Relaxed crystal structures

WMo3 (Fm-3m), relaxed in r2SCAN:
{"group": "Fm-3m", "cell": {"a": 6.31}, "sites": [["W", "4a", 0, 0, 0], ["Mo", "4b", 0.5, 0.5, 0.5], ["Mo", "8c", 0.25, 0.25, 0.25]]}

WMo3 (Fm-3m), relaxed in LDA:
{"group": "Fm-3m", "cell": {"a": 6.235}, "sites": [["W", "4a", 0, 0, 0], ["Mo", "4b", 0.5, 0.5, 0.5], ["Mo", "8c", 0.25, 0.25, 0.25]]}
